Relaxed surfaces of Li3Te2B3O12 (Ia-3d)

Miller indices refer to the conventional cell with roughly a = 11.2 Å. A slab's termination, or an adsorbate's site, needn't be the most stable one. Unless it was free, the lattice is the bulk crystal's, which may come from another functional.

A (110) slab (24 B, 24 Li, 96 O and 16 Te atoms), relaxed in r2SCAN with the first 76 atoms held:
160
Lattice="9.6508 0 0 -3.2169 9.0989 0 0 0 29.9359" pbc="T T F"
Li 2.413 0 11.394
B 4.021 2.275 11.394
Li 5.63 4.549 11.394
B -2.413 6.824 11.394
O 4.365 0.854 11.717
O -2.757 8.245 11.717
O -0.513 4.449 11.801
O 2.122 4.65 11.801
O 8.692 1.351 12.411
B 7.238 1.706 12.379
Li 0.804 2.843 12.379
Li 0.804 6.255 12.379
B 4.021 7.393 12.379
O 2.567 7.748 12.411
O 4.312 3.247 12.495
O 6.947 5.852 12.495
O 6.947 3.146 12.67
O 4.312 5.953 12.67
O 1.593 1.051 13.28
O 0.015 8.047 13.28
Te 0 0 13.364
Te 4.825 0 13.364
O 6.419 1.051 13.447
Te -1.608 4.549 13.364
Te 3.217 4.549 13.364
O 4.841 8.047 13.447
O 2.122 3.146 14.057
O -0.513 5.953 14.057
O -0.513 3.247 14.232
O 2.122 5.852 14.232
O 3.867 1.351 14.316
B 2.413 1.706 14.348
Li 5.63 2.843 14.348
Li 5.63 6.255 14.348
B -0.804 7.393 14.348
O -2.259 7.748 14.316
O 4.312 4.449 14.926
O 6.947 4.65 14.926
O 9.191 0.854 15.01
O 2.069 8.245 15.01
Li 7.238 0 15.333
B -0.804 2.275 15.333
Li 0.804 4.549 15.333
B 2.413 6.824 15.333
O 2.069 1.276 15.741
O 7.392 2.125 15.657
O 3.867 6.973 15.657
O -0.46 7.823 15.741
Li 4.021 0.569 16.318
B 4.021 3.981 16.318
B 7.238 5.118 16.318
Li -2.413 8.53 16.318
O 4.841 2.728 16.351
O 0.015 2.873 16.435
O 1.593 6.226 16.435
O 6.419 6.371 16.351
O 2.567 3.775 16.61
O -0.958 5.324 16.61
O 5.974 0.422 17.22
O 5.286 8.677 17.22
Te 1.608 2.275 17.303
Te 6.434 2.275 17.303
Te 0 6.824 17.303
Te 4.825 6.824 17.303
O 6.894 4.127 17.387
O 4.365 4.971 17.387
O 0.65 0.774 17.997
O 0.958 8.325 17.997
O 3.202 1.676 18.172
O -1.593 7.422 18.172
B 8.847 0.569 18.288
O 8.027 1.822 18.256
Li -0.804 3.981 18.288
Li 2.413 5.118 18.288
O 3.232 7.277 18.256
B 2.413 8.53 18.288
O -1.091 3.728 6.968
O 2.699 5.371 6.968
Li 0.804 4.549 7.093
Li 4.239 4.36 7.539
Li 7.019 4.739 7.537
O 0.677 2.406 7.73
B -0.769 2.683 7.665
B 2.377 6.416 7.665
O 0.932 6.693 7.73
Li 7.238 0 7.818
O 5.828 3.287 7.906
O 5.431 5.812 7.906
O 3.238 1.635 8.41
O 8.02 1.751 8.36
O 3.239 7.347 8.36
O -1.63 7.464 8.41
O 5.494 0.742 8.735
O 5.765 8.356 8.734
B 4.103 0.66 8.861
B -2.494 8.439 8.861
O 2.075 4.142 9.318
O -0.467 4.957 9.318
Te 1.645 2.32 9.373
Te 6.399 2.403 9.377
Te 4.861 6.696 9.377
Te -0.036 6.779 9.373
O 1.122 0.453 9.584
O 0.486 8.646 9.584
O 7.408 3.779 10.188
O 3.851 5.32 10.188
O 0.014 2.731 10.318
O 4.803 2.824 10.316
O 6.457 6.275 10.316
O 1.594 6.368 10.318
B -0.817 3.991 10.409
B 2.425 5.108 10.409
Li 8.77 0.643 10.482
Li 2.49 8.457 10.482
O 6.913 1.308 10.932
O 4.346 7.791 10.932
O 2.562 2.104 11.033
O -0.954 6.995 11.033
O 0.545 5.766 18.793
O 1.116 3.297 18.867
O 5.818 6.597 18.931
O 5.472 2.463 18.969
Li 5.444 4.537 19.178
Li 2.317 0.058 19.324
B 4.008 2.21 19.341
B -2.409 6.882 19.302
O 8.552 0.039 19.623
O 2.647 9 19.646
O 7.69 5.483 19.726
O 3.67 3.596 19.784
B 1.114 6.358 19.943
O 2.295 5.753 20.24
Li 7.329 1.595 20.349
B 0.774 2.834 20.271
Li 3.918 7.484 20.327
O 3.735 1.202 20.379
O 0.964 1.412 20.368
O -0.62 3.376 20.404
O -2.175 7.828 20.364
O 0.542 7.461 20.461
O 4.844 5.478 21.08
Te 9.579 0.035 21.29
Te 1.601 8.941 21.299
O 1.628 3.224 21.427
O 6.669 3.422 21.43
Te -1.581 4.704 21.392
Te 3.174 4.41 21.452
B 5.658 6.314 21.801
O 5.922 1.333 21.906
O 5.289 7.616 21.856
B 5.622 2.65 21.982
O 2.774 7.747 22.012
O 8.424 1.217 22.053
Li 2.44 1.411 22.268
O -0.242 5.426 22.35
O 4.406 3.072 22.411
O 6.854 5.909 22.351
O 1.158 0.005 22.675
Li -0.871 7.511 22.684
O 0.377 8.991 22.676

A (110) slab (24 B, 24 Li, 96 O and 16 Te atoms), relaxed in r2SCAN:
160
Lattice="9.6508 0 0 -3.2169 9.0989 0 0 0 30.0197" pbc="T T F"
O 1.578 1.356 6.625
Te 7.826 4.557 7.035
Te 0.18 0.287 7.121
O 6.075 3.417 7.243
O -0.408 5.771 7.171
O 6.649 6.05 7.443
O 8.589 1.538 7.834
Li 3.004 1.599 7.872
O 5.025 7.709 7.888
Li 1.121 5.103 8.096
O 4.054 3.118 8.211
B 5.628 6.567 8.242
Li -0.529 7.405 8.258
O 2.085 8.261 8.281
B 5.366 3.251 8.392
O 2.848 5.928 8.395
O -1.266 3.788 8.706
O -2.134 8.871 8.718
O 0.865 8.933 8.693
B -0.839 2.408 9.028
Li 3.951 9.055 8.988
B 2.347 6.987 9.101
O 0.629 2.48 9.326
Li 3.601 4.539 9.491
O 5.427 5.898 9.474
O 0.937 6.522 9.46
O 5.919 3.426 9.673
O 3.182 1.563 9.935
B 4.127 0.427 10.094
O 7.981 1.727 10.083
O -1.58 7.189 10.121
B -2.397 8.473 10.109
O 3.252 7.513 10.235
O 5.536 0.799 10.295
Li 7.264 5.051 10.29
O 5.81 8.327 10.45
Te 1.645 2.249 10.931
O 2.156 4.089 10.887
O -0.472 4.882 11.041
O 1.199 0.386 11.123
Te 6.429 2.259 11.096
Te 0.013 6.706 11.101
Te 4.828 6.835 11.092
O 0.569 8.561 11.169
O 3.901 5.296 11.699
O 7.414 3.699 11.842
O 6.422 6.172 11.942
O 0.066 2.654 11.974
O 4.833 2.781 11.952
B 2.462 5.045 12.016
O 1.625 6.279 12.02
Li 8.913 0.586 12.063
B -0.763 3.892 12.082
Li 2.453 8.451 12.081
O 6.905 1.209 12.621
O 2.586 2.044 12.61
O -0.943 6.901 12.733
O 4.381 7.776 12.674
B 4.019 2.196 13.016
Li 5.611 4.501 13.035
B 7.25 6.755 13.05
Li -0.797 9.076 12.982
O 4.352 0.771 13.371
O 2.176 4.547 13.4
O -2.74 8.176 13.36
O -0.465 4.336 13.48
Li 0.879 2.759 13.942
O 8.702 1.276 14.042
B 7.247 1.633 14.028
Li 0.856 6.18 14.046
B 4.034 7.32 14.045
O 4.309 3.149 14.134
O 6.967 5.764 14.144
O 2.574 7.666 14.075
O 6.95 3.066 14.342
O 4.325 5.871 14.301
O 1.611 0.971 14.923
O 0.034 7.961 14.916
Te 3.239 4.458 14.997
Te 8.064 4.458 15.023
Te 1.615 9.028 15.012
Te 6.44 9.028 15.007
O 6.436 0.971 15.097
O 4.859 7.961 15.104
O 2.124 3.066 15.677
O -0.5 5.871 15.719
O -0.517 3.149 15.885
O 2.142 5.764 15.876
O -2.251 7.666 15.945
O 3.877 1.276 15.978
B 2.422 1.633 15.992
Li 5.682 6.18 15.974
B -0.791 7.32 15.975
Li 5.705 2.759 16.078
O 4.361 4.336 16.54
O 9.177 0.771 16.649
O 7.001 4.547 16.619
O 2.085 8.176 16.66
B 8.845 2.196 17.004
Li 0.785 4.501 16.985
B 2.424 6.755 16.97
Li 4.028 9.076 17.038
O 3.882 6.901 17.286
O -0.445 7.776 17.346
O 2.08 1.209 17.399
O 7.412 2.044 17.41
B 4.062 3.892 17.937
Li -2.373 8.451 17.939
Li 4.087 0.586 17.957
O 4.891 2.654 18.046
B 7.287 5.045 18.004
O 6.451 6.279 18
O 0.008 2.781 18.067
O 1.596 6.172 18.077
O 2.588 3.699 18.178
O -0.924 5.296 18.321
O 6.024 0.386 18.897
Te 1.604 2.259 18.924
Te 4.838 6.706 18.919
Te 0.003 6.835 18.928
O 5.394 8.561 18.85
O 4.354 4.882 18.979
Te 6.47 2.249 19.089
O 6.981 4.089 19.132
O 0.985 8.327 19.57
O 0.711 0.799 19.725
Li 2.438 5.051 19.729
O -1.573 7.513 19.784
B 8.952 0.427 19.926
O 3.155 1.727 19.937
O 3.245 7.189 19.899
B 2.429 8.473 19.911
O 8.007 1.563 20.085
O 1.093 3.426 20.347
Li -1.225 4.539 20.529
O 0.602 5.898 20.546
O 5.763 6.522 20.56
O 5.454 2.48 20.694
B 7.173 6.987 20.919
B 3.986 2.408 20.992
Li -0.874 9.055 21.031
O 3.56 3.788 21.314
O 2.692 8.871 21.302
O 5.691 8.933 21.326
B 0.54 3.251 21.628
O -1.977 5.928 21.624
O -2.74 8.261 21.739
O -0.771 3.118 21.809
B 0.803 6.567 21.778
Li 4.297 7.405 21.761
Li 5.947 5.103 21.923
Li 7.83 1.599 22.148
O 0.199 7.709 22.132
O 3.763 1.538 22.186
O 1.823 6.05 22.577
O 1.249 3.417 22.776
O 4.418 5.771 22.848
Te 5.005 0.287 22.898
Te 3.001 4.557 22.985
O 6.403 1.356 23.395

A (100) slab (24 B, 24 Li, 96 O and 16 Te atoms), relaxed in r2SCAN with the first 64 atoms held:
160
Lattice="11.1438 0 0 0 11.1438 0 0 0 25.4038" pbc="T T F"
O 7.808 2.355 10.687
O 3.336 3.217 10.687
O 8.908 7.926 10.687
O 2.236 8.789 10.687
O 9.365 0.431 11.144
O 1.778 5.14 11.144
O 7.35 6.003 11.144
O 3.794 10.712 11.144
O 0.55 1.778 11.263
O 10.594 3.794 11.263
O 5.022 7.35 11.263
O 6.122 9.365 11.263
Te 0 0 11.694
Te 5.572 0 11.694
Li 2.786 1.393 11.694
B 8.358 1.393 11.694
B 2.786 4.179 11.694
Li 8.358 4.179 11.694
Te 0 5.572 11.694
Te 5.572 5.572 11.694
Li 2.786 6.965 11.694
B 8.358 6.965 11.694
B 2.786 9.751 11.694
Li 8.358 9.751 11.694
O 5.022 1.778 12.126
O 6.122 3.794 12.126
O 0.55 7.35 12.126
O 10.594 9.365 12.126
O 7.35 0.431 12.244
O 3.794 5.14 12.244
O 9.365 6.003 12.244
O 1.778 10.712 12.244
O 8.908 2.355 12.702
O 2.236 3.217 12.702
O 7.808 7.926 12.702
O 3.336 8.789 12.702
Li 0 2.786 13.087
B 5.572 2.786 13.087
B 0 8.358 13.087
Li 5.572 8.358 13.087
O 10.712 0.55 13.473
O 0.431 5.022 13.473
O 6.003 6.122 13.473
O 5.14 10.594 13.473
O 3.217 1.008 13.93
O 7.926 4.564 13.93
O 2.355 6.579 13.93
O 8.789 10.136 13.93
O 6.579 2.236 14.049
O 4.564 3.336 14.049
O 10.136 7.808 14.049
O 1.008 8.908 14.049
Li 1.393 0 14.48
B 4.179 0 14.48
Li 6.965 0 14.48
B 9.751 0 14.48
Te 2.786 2.786 14.48
Te 8.358 2.786 14.48
B 1.393 5.572 14.48
Li 4.179 5.572 14.48
B 6.965 5.572 14.48
Li 9.751 5.572 14.48
Te 2.786 8.358 14.48
Te 8.358 8.358 14.48
Li 0.278 2.625 7.244
Li 5.849 8.519 7.244
O 2.276 3.436 7.258
O 7.848 7.708 7.258
O 9.56 3.718 7.359
O 3.988 7.426 7.359
O 4.885 5.186 7.71
O 10.457 5.957 7.71
O 0.507 0.814 7.808
O 6.079 10.329 7.808
O 8.149 1.282 7.996
O 2.577 9.862 7.996
B 9.693 4.903 8.063
B 4.121 6.241 8.063
O 6.792 3.8 8.243
O 1.22 7.344 8.243
Li 9.873 0.399 8.542
Li 4.301 10.745 8.542
O 4.643 2.871 8.602
B 5.393 4.142 8.563
B 10.965 7.002 8.563
O 10.215 8.273 8.602
Te 8.41 2.861 8.818
Te 2.838 8.282 8.818
B 1.143 0.383 8.85
Te 2.738 2.833 8.893
Te 8.31 8.31 8.893
B 6.715 10.761 8.85
Li 1.501 5.478 9.141
Li 7.073 5.666 9.141
O 8.918 4.803 9.247
O 3.346 6.341 9.247
O 2.454 0.993 9.258
O 8.026 10.151 9.258
O 0.971 3.398 9.421
O 6.543 7.746 9.421
O 10.109 2.254 9.481
O 4.537 8.89 9.481
O 6.006 0.444 9.836
O 0.434 10.7 9.836
O 5.497 4.8 9.956
O 11.069 6.344 9.956
B 11.12 2.796 10.325
B 5.548 8.348 10.325
Li 5.687 2.738 10.491
Li 0.115 8.406 10.491
O 0.968 2.254 14.773
O 6.54 8.89 14.773
O 10.108 3.437 14.885
O 4.536 7.706 14.885
O 8.819 0.99 14.976
O 2.461 4.584 15.008
O 8.033 6.56 15.008
O 3.247 10.153 14.976
O 5.079 0.603 15.534
O 6.109 5.082 15.545
O 0.537 6.061 15.545
O 10.651 10.541 15.534
B 0.02 2.841 15.754
B 5.592 8.303 15.754
Li 5.67 3.182 15.938
Li 0.098 7.962 15.938
O 3.188 2.24 16.336
O 7.768 3.029 16.298
O 2.196 8.115 16.298
O 8.759 8.903 16.336
O 1.579 0.463 16.516
O 7.151 10.681 16.516
O 0.674 3.735 16.629
O 6.245 7.409 16.629
O 10.471 1.911 16.73
O 4.899 9.233 16.73
B 2.762 1.041 16.868
B 8.334 10.103 16.868
Te 10.925 0.211 17.213
Te 5.353 10.933 17.213
O 9.311 4.629 17.276
Te 11.113 5.372 17.3
Te 5.542 5.772 17.3
O 3.739 6.515 17.276
B 8.569 3.393 17.475
O 4.722 4.138 17.456
O 10.294 7.006 17.456
B 2.997 7.751 17.475
Li 2.844 4.607 17.64
Li 8.416 6.537 17.64
O 3.555 0.326 17.753
O 9.127 10.817 17.753
O 1.281 5.375 18.529
O 6.853 5.769 18.529
O 8.456 2.736 18.569
O 2.884 8.408 18.569
O 6.031 0.291 18.794
O 0.46 10.853 18.794
Li 7.796 1.126 18.894
Li 2.225 10.018 18.894
